Relaxed point defects in RuSeS (P213)

Each is one defect in a periodic cell, named by the atoms that it adds and removes. Nearby atoms may have rearranged, and its site needn't be the most stable one. Unless it was free, the lattice is the bulk crystal's, which may come from another functional.

Rh in place of one Ru atom (RhRu15S16Se16, charge +1), loosely relaxed in r2SCAN:
48
Lattice="5.8035 -5.8035 -5.8035 5.8035 5.8035 -5.8035 5.8035 -5.8035 5.8035" pbc="T T T"
S 12.273 -0.69 -9.354
Ru 8.672 -0.052 -8.663
S 9.37 -2.233 -8.049
S 13.842 -5.124 -6.481
Se 12.284 -2.21 -6.481
S 8.041 0.667 -6.471
Ru 8.743 -2.96 -5.86
Ru 14.548 -2.956 -5.859
Ru 8.748 2.852 -5.86
Rh 5.841 -5.756 -5.764
Ru 11.649 -5.758 -5.76
Ru 5.84 0.053 -5.761
S 10.946 -3.58 -5.144
Se 9.386 -0.696 -5.134
S 12.268 -6.478 -3.568
Se 8.035 -3.597 -3.587
Se 13.835 -3.595 -3.585
S 6.47 -0.673 -3.573
S 12.277 -0.681 -3.574
Se 8.035 2.208 -3.588
Ru 5.77 -2.857 -2.961
Ru 11.571 -2.849 -2.953
Ru 5.77 2.952 -2.955
Ru 11.573 -8.659 -2.945
Ru 8.66 -5.859 -2.864
Ru 2.862 -0.053 -2.858
Ru 8.674 -0.05 -2.858
S 9.367 -8.034 -2.247
Se 5.126 -5.108 -2.225
Se 10.929 -5.114 -2.228
S 3.569 -2.231 -2.248
S 9.372 -2.226 -2.246
Se 5.133 0.688 -2.23
Se 12.286 -8.02 -0.68
S 8.044 -5.128 -0.669
Se 6.48 -2.212 -0.687
Se 12.293 -2.233 -0.688
S 2.262 0.677 -0.683
Ru 8.75 -2.945 -0.057
Ru 5.845 -5.749 0.045
S 10.93 -9.353 0.661
Se 9.381 -6.491 0.671
S 5.14 -3.573 0.656
S 10.944 -3.566 0.658
Se 3.583 -0.699 0.677
Se 9.361 -0.695 0.68
Se 8.034 -3.595 2.214
Se 5.126 -5.106 3.555
